Relaxed surfaces of HfZr7 (P-6m2)

Miller indices refer to the conventional cell with roughly a = 6.5 Å, c = 5.2 Å. A slab's termination, or an adsorbate's site, needn't be the most stable one. Unless it was free, the lattice is the bulk crystal's, which may come from another functional.

A (0001) slab (2 Hf and 14 Zr atoms), relaxed in RPBE with the first 8 atoms held:
16
Lattice="6.515 0 0 -3.2575 5.6422 0 0 0 22.7912" pbc="T T F"
Hf 0 0 10.097
Zr -1.627 2.822 10.097
Zr 1.627 2.822 10.097
Zr 0 5.641 10.097
Zr 0 1.874 12.694
Zr 3.258 1.881 12.694
Zr -1.635 4.705 12.694
Zr 1.635 4.705 12.694
Zr 3.258 1.881 7.645
Zr 0 1.855 7.663
Zr -1.651 4.715 7.663
Zr 1.651 4.715 7.663
Hf 0 0 15.12
Zr -1.618 2.827 15.138
Zr 1.618 2.827 15.138
Zr 0 5.63 15.138

A (0001) slab (2 Hf and 14 Zr atoms), relaxed in RPBE with the first 8 atoms held:
16
Lattice="6.515 0 0 -3.2575 5.6422 0 0 0 22.7912" pbc="T T F"
Hf 0 0 6.421
Zr -1.618 2.827 6.403
Zr 1.618 2.827 6.403
Zr 0 5.63 6.403
Zr 0 1.874 8.847
Zr 3.258 1.881 8.847
Zr -1.635 4.705 8.847
Zr 1.635 4.705 8.847
Hf 0 0 11.527
Zr 3.258 0.005 11.576
Zr 1.633 2.819 11.576
Zr 4.882 2.819 11.576
Zr 0 1.842 13.976
Zr 3.258 1.881 14.03
Zr -1.662 4.721 13.976
Zr 1.662 4.721 13.976

A (0001) slab with CO added as an adsorbate (1 C, 2 Hf, 1 O and 14 Zr atoms), relaxed in RPBE with the first 8 atoms held:
18
Lattice="6.515 0 0 -3.2575 5.6422 0 0 0 22.7912" pbc="T T F"
Hf 0 0 6.421
Zr -1.618 2.827 6.403
Zr 1.618 2.827 6.403
Zr 0 5.63 6.403
Zr 0 1.874 8.847
Zr 3.258 1.881 8.847
Zr -1.635 4.705 8.847
Zr 1.635 4.705 8.847
Hf 0.026 0.014 11.522
Zr 4.828 2.785 11.477
Zr 1.649 2.906 11.604
Zr 0.083 5.614 11.603
Zr -0.025 1.918 13.969
Zr -1.607 4.657 13.969
Zr 3.071 1.77 14.225
Zr 1.839 4.82 14.186
C 1.461 0.841 15.252
O 0.261 0.148 15.438

A (0001) slab with CO added as an adsorbate (1 C, 2 Hf, 1 O and 14 Zr atoms), relaxed in RPBE with the first 8 atoms held:
18
Lattice="6.515 0 0 -3.2575 5.6422 0 0 0 22.7912" pbc="T T F"
Zr 0 1.855 6.413
Zr 3.258 1.881 6.395
Zr -1.651 4.715 6.413
Zr 1.651 4.715 6.413
Hf 0 0 8.847
Zr -1.627 2.822 8.847
Zr 1.627 2.822 8.847
Zr 0 5.641 8.847
Zr 3.289 1.862 11.527
Zr -1.686 4.734 11.483
Zr 0.09 1.909 11.607
Zr 1.649 4.609 11.607
Zr -1.586 2.862 13.988
Zr -0.014 5.586 13.988
Hf 6.356 0.092 14.168
Zr 1.854 2.691 14.216
C 4.765 1.01 15.228
O 3.566 1.703 15.446

A (0001) slab (2 Hf and 14 Zr atoms), relaxed in RPBE with the first 8 atoms held:
16
Lattice="6.515 0 0 -3.2575 5.6422 0 0 0 22.7912" pbc="T T F"
Zr 0 1.855 6.413
Zr 3.258 1.881 6.395
Zr -1.651 4.715 6.413
Zr 1.651 4.715 6.413
Hf 0 0 8.847
Zr -1.627 2.822 8.847
Zr 1.627 2.822 8.847
Zr 0 5.641 8.847
Zr 0.001 1.871 11.561
Zr 3.257 1.881 11.586
Zr -1.636 4.706 11.563
Zr 1.637 4.705 11.561
Hf 6.513 0.001 13.975
Zr -1.619 2.828 14.007
Zr 1.614 2.829 14.005
Zr -0.001 5.631 14.007
